Relaxed point defects in BCr3Si5 (Cmcm)

Each is one defect in a periodic cell, named by the atoms that it adds and removes. Nearby atoms may have rearranged, and its site needn't be the most stable one. Unless it was free, the lattice is the bulk crystal's, which may come from another functional.

One interstitial H atom (B8Cr24HSi40), relaxed in r2SCAN with the lattice free:
73
Lattice="0 0 6.1507 6.0956 -0.0002 -9.2261 -4.5724 21.1487 18.4522" pbc="T T T"
Cr 4.573 1.221 -3.847
Si 4.573 3.753 -3.847
B 3.049 0.419 -2.309
Si 3.05 2.489 -2.309
Cr 1.525 1.221 -0.771
Cr 4.573 1.221 -0.771
Si 4.573 3.753 -0.771
Si 4.574 6.185 -0.771
B 0.001 0.419 0.766
B 3.049 0.419 0.766
Si 3.05 2.489 0.766
Cr 3.049 4.972 0.766
Si 3.049 7.483 0.766
Cr 1.525 1.221 2.304
Si 1.525 3.754 2.304
Si 1.525 6.185 2.304
Si 4.574 6.185 2.304
B 0.001 0.419 3.842
Si 0.002 2.489 3.842
Cr 0.002 4.972 3.842
Cr 3.049 4.972 3.842
Si 3.049 7.483 3.842
Si 3.049 9.909 3.839
Cr 3.049 12.447 3.844
Si 1.525 3.753 5.379
Si 1.525 6.185 5.379
Cr 1.526 8.705 5.379
Si 1.532 11.201 5.379
Si 1.473 13.617 5.379
Si 0.002 2.489 6.917
Cr 0.002 4.972 6.917
Si 0.002 7.484 6.917
Si 0.002 9.911 6.917
Si 3.049 9.909 6.919
Cr 0.001 12.433 6.917
Cr 3.049 12.447 6.915
Cr -1.523 8.705 8.455
Cr 1.526 8.705 8.455
Si -1.53 11.201 8.455
Si 1.529 11.209 8.455
Si 1.516 13.636 8.455
Cr 1.524 16.177 8.455
Si 1.528 18.674 8.455
Si 0.002 7.484 9.992
Si 0.002 9.911 9.992
Cr 0.001 12.433 9.992
Si 0.001 14.962 9.992
Si 0.001 17.411 9.992
Cr -1.523 8.705 11.53
Si -1.526 11.209 11.53
Si -1.513 13.636 11.53
Cr -1.521 16.177 11.53
Cr 1.522 16.172 11.53
Si 1.516 18.677 11.53
B 1.525 20.744 11.53
Si 0.001 14.962 13.068
Si 0.001 17.411 13.068
Cr 0.001 19.929 13.068
Si -3.047 14.918 13.206
Si -1.47 13.617 14.605
Cr -1.52 16.172 14.605
Si -1.514 18.678 14.605
B -1.523 20.744 14.605
B 1.525 20.743 14.605
Si -3.047 14.918 16.005
Si -3.047 17.424 16.125
Cr -3.047 19.929 16.141
Cr 0.001 19.929 16.143
H -3.047 15.423 17.681
Si -1.527 18.675 17.681
B -1.523 20.743 17.681
Si -3.047 17.424 19.237
Cr -3.047 19.929 19.22
